Relaxed structures: P-4m2 InGaSb2(100) [zincblende (110)] on F-43m AlP(110)

3 cells of InGaSb2(100) on 4 of AlP(110), with [011] along [1-10]; the film is strained by +0.4% and −1.2% in the plane and +0.5% along its normal. The learned potential PET-MAD placed the film on the substrate, for up to three pairs of terminations. DFT then relaxed up to 6 Å on each side of the interface, with the rest of the substrate held and the rest of the film rigid, and the same atoms of each slab alone.

The strained slab of P-4m2 InGaSb2(100) [zincblende (110)] alone (15 Ga, 15 In and 30 Sb atoms), relaxed in r2SCAN+rVV10:
60
Lattice="7.7267 0 0 0 10.9272 0 0 0 34.56" pbc="T T F"
Sb 5.488 0.02 6.949
Sb 2.914 3.662 6.95
Sb 0.338 7.305 6.95
Ga 5.158 2.518 7.825
Ga 2.583 6.16 7.825
Ga 0.007 9.803 7.825
In 1.708 2.806 9.378
In 6.859 6.449 9.379
In 4.283 10.091 9.378
Sb 1.604 0.003 9.596
Sb 6.755 3.645 9.596
Sb 4.179 7.287 9.596
Sb 5.592 0.1 11.71
Sb 3.017 3.743 11.71
Sb 0.441 7.385 11.71
Ga 5.515 2.776 11.792
Ga 2.939 6.419 11.792
Ga 0.364 10.061 11.792
Sb 1.578 -0.001 13.985
In 1.668 2.797 13.991
Sb 6.729 3.641 13.985
In 6.819 6.44 13.991
Sb 4.154 7.284 13.985
In 4.244 10.082 13.991
Sb 5.622 0.127 16.225
Ga 5.533 2.796 16.219
Sb 3.046 3.769 16.225
Ga 2.957 6.438 16.219
Sb 0.471 7.412 16.225
Ga 0.382 10.081 16.219
Sb 1.578 -0.001 18.454
In 1.668 2.797 18.46
Sb 6.729 3.641 18.454
In 6.819 6.44 18.46
Sb 4.154 7.284 18.454
In 4.244 10.082 18.46
Sb 5.622 0.127 20.694
Ga 5.533 2.796 20.688
Sb 3.046 3.769 20.694
Ga 2.957 6.438 20.688
Sb 0.471 7.412 20.694
Ga 0.382 10.081 20.688
Sb 1.578 -0.001 22.923
In 1.668 2.797 22.929
Sb 6.729 3.641 22.923
In 6.819 6.44 22.929
Sb 4.154 7.284 22.923
In 4.244 10.082 22.929
Sb 5.658 0.15 25.155
Ga 5.578 2.823 25.212
Sb 3.083 3.792 25.155
Ga 3.003 6.466 25.212
Sb 0.507 7.435 25.155
Ga 0.427 10.108 25.212
In 1.296 2.531 26.865
In 6.447 6.174 26.865
In 3.871 9.816 26.865
Sb 6.538 3.505 27.612
Sb 3.963 7.147 27.612
Sb 1.387 10.789 27.612

The interface (40 Al, 15 Ga, 15 In, 40 P and 30 Sb atoms), relaxed in r2SCAN+rVV10:
140
Lattice="7.7267 0 0 0 10.9272 0 0 0 53.76" pbc="T T F"
P 3.858 1.223 6.755
P 7.722 1.223 6.755
P 3.858 6.686 6.755
P 7.722 6.686 6.755
Al 1.927 2.326 7.362
Al 5.791 2.326 7.362
Al 1.927 7.79 7.362
Al 5.791 7.79 7.362
Al 3.863 0.003 8.777
Al 7.726 0.003 8.777
Al 3.863 5.467 8.777
Al 7.726 5.467 8.777
P 1.93 4.099 8.872
P 5.793 4.099 8.872
P 1.93 9.562 8.872
P 5.793 9.562 8.872
P 0 1.342 10.77
P 3.863 1.342 10.77
Al 1.933 2.717 10.809
Al 5.796 2.717 10.809
P 0 6.806 10.77
P 3.863 6.806 10.77
Al 1.933 8.181 10.809
Al 5.796 8.181 10.809
Al 0 0 12.717
Al 3.863 0 12.717
P 1.932 4.098 12.717
P 5.795 4.098 12.717
Al 0 5.464 12.717
Al 3.863 5.464 12.717
P 1.932 9.561 12.717
P 5.795 9.561 12.717
P 0 1.366 14.649
P 3.863 1.366 14.649
Al 1.932 2.732 14.649
Al 5.795 2.732 14.649
P 0 6.83 14.649
P 3.863 6.83 14.649
Al 1.932 8.195 14.649
Al 5.795 8.195 14.649
Al 0 0 16.58
Al 3.863 0 16.58
P 1.932 4.098 16.58
P 5.795 4.098 16.58
Al 0 5.464 16.58
Al 3.863 5.464 16.58
P 1.932 9.561 16.58
P 5.795 9.561 16.58
P 0 1.366 18.512
P 3.863 1.366 18.512
Al 1.932 2.732 18.512
Al 5.795 2.732 18.512
P 0 6.83 18.512
P 3.863 6.83 18.512
Al 1.932 8.195 18.512
Al 5.795 8.195 18.512
P 5.793 4.114 20.4
Al 7.724 5.473 20.404
Al 0.034 10.886 20.445
Al 3.847 10.909 20.416
P 1.923 4.102 20.468
Al 3.855 5.484 20.484
P 1.954 9.506 20.487
P 5.79 9.56 20.454
Al 5.861 2.627 22.228
P 3.853 1.4 22.279
P 7.704 6.934 22.303
P 0.059 1.29 22.385
Al 1.925 2.758 22.443
Al 5.735 8.251 22.434
P 3.884 6.792 22.498
Al 1.975 8.169 22.478
Al 0.025 5.092 23.641
Al 3.809 0.119 24.233
P 5.885 3.872 24.156
Al 3.974 5.234 24.326
Al 7.667 0.059 24.429
P 1.89 9.598 24.391
P 5.733 9.635 24.359
P 1.917 4.06 24.454
In 3.088 1.33 26.476
In 7.399 4.136 26.551
In 5.206 8.49 26.595
Sb 0.244 1.452 26.741
Sb 5.027 5.727 26.784
Sb 2.547 9.337 26.874
Sb 1.312 5.455 28.624
Ga 1.207 8.101 28.824
Sb 4.202 2.099 28.885
Sb 6.548 9.249 28.905
Ga 6.634 0.957 28.966
Ga 3.858 4.757 28.962
In 2.711 0.978 30.998
In 0.083 4.654 31.014
Sb 2.48 9.087 30.993
Sb 0.059 1.859 31.143
Sb 5.13 5.497 31.132
In 5.148 8.269 31.102
Ga 6.495 0.977 33.29
Sb 4.009 1.951 33.296
Ga 3.919 4.62 33.29
Sb 1.433 5.593 33.296
Ga 1.344 8.262 33.29
Sb 6.584 9.236 33.296
In 2.631 0.979 35.531
Sb 7.691 1.823 35.525
In 0.055 4.621 35.531
Sb 5.116 5.465 35.525
In 5.206 8.264 35.531
Sb 2.54 9.107 35.525
Ga 6.495 0.977 37.759
Sb 4.009 1.951 37.765
Ga 3.919 4.62 37.759
Sb 1.433 5.593 37.765
Ga 1.344 8.262 37.759
Sb 6.584 9.236 37.765
In 2.631 0.979 40
Sb 7.691 1.823 39.994
In 0.055 4.621 40
Sb 5.116 5.465 39.994
In 5.206 8.264 40
Sb 2.54 9.107 39.994
Ga 6.495 0.977 42.228
Sb 4.009 1.951 42.234
Ga 3.919 4.62 42.228
Sb 1.433 5.593 42.234
Ga 1.344 8.262 42.228
Sb 6.584 9.236 42.234
Sb 0.008 1.852 44.404
Sb 5.159 5.494 44.404
Sb 2.584 9.136 44.404
In 2.695 1.018 44.574
In 0.12 4.661 44.574
In 5.271 8.303 44.574
Ga 6.128 0.723 46.15
Ga 3.552 4.365 46.15
Ga 0.977 8.007 46.15
Sb 3.883 1.864 47.02
Sb 1.308 5.506 47.02
Sb 6.459 9.149 47.02

The strained slab of P-4m2 InGaSb2(100) [zincblende (110)] alone (15 Ga, 15 In and 30 Sb atoms), relaxed in r2SCAN+rVV10:
60
Lattice="7.7267 0 0 0 10.9272 0 0 0 34.56" pbc="T T F"
Sb 7.495 1.688 6.963
Sb 4.92 5.33 6.964
Sb 2.344 8.973 6.964
In 2.273 0.727 7.685
In 7.425 4.369 7.684
In 4.849 8.012 7.685
Ga 6.544 1.01 9.356
Sb 4.043 1.975 9.416
Ga 3.968 4.652 9.357
Sb 1.468 5.618 9.416
Ga 1.393 8.295 9.357
Sb 6.619 9.26 9.417
In 2.636 0.989 11.649
Sb 7.684 1.827 11.636
In 0.061 4.631 11.649
Sb 5.109 5.47 11.636
In 5.212 8.274 11.649
Sb 2.533 9.113 11.636
Ga 6.497 0.992 13.874
Sb 4.011 1.966 13.88
Ga 3.921 4.635 13.874
Sb 1.435 5.608 13.88
Ga 1.346 8.277 13.874
Sb 6.586 9.251 13.88
In 2.633 0.994 16.115
Sb 7.693 1.838 16.109
In 0.057 4.636 16.115
Sb 5.118 5.48 16.109
In 5.208 8.279 16.115
Sb 2.542 9.122 16.109
Ga 6.497 0.992 18.343
Sb 4.011 1.966 18.349
Ga 3.921 4.635 18.343
Sb 1.435 5.608 18.349
Ga 1.346 8.277 18.343
Sb 6.586 9.251 18.349
In 2.633 0.994 20.584
Sb 7.693 1.838 20.578
In 0.057 4.636 20.584
Sb 5.118 5.48 20.578
In 5.208 8.279 20.584
Sb 2.542 9.122 20.578
Ga 6.497 0.992 22.812
Sb 4.011 1.966 22.818
Ga 3.921 4.635 22.812
Sb 1.435 5.608 22.818
Ga 1.346 8.277 22.812
Sb 6.586 9.251 22.818
Sb 0.01 1.867 24.987
Sb 5.161 5.509 24.987
Sb 2.586 9.151 24.987
In 2.697 1.034 25.158
In 0.122 4.676 25.158
In 5.273 8.318 25.158
Ga 6.13 0.738 26.734
Ga 3.554 4.38 26.734
Ga 0.979 8.023 26.734
Sb 3.885 1.879 27.604
Sb 1.31 5.521 27.604
Sb 6.461 9.164 27.604
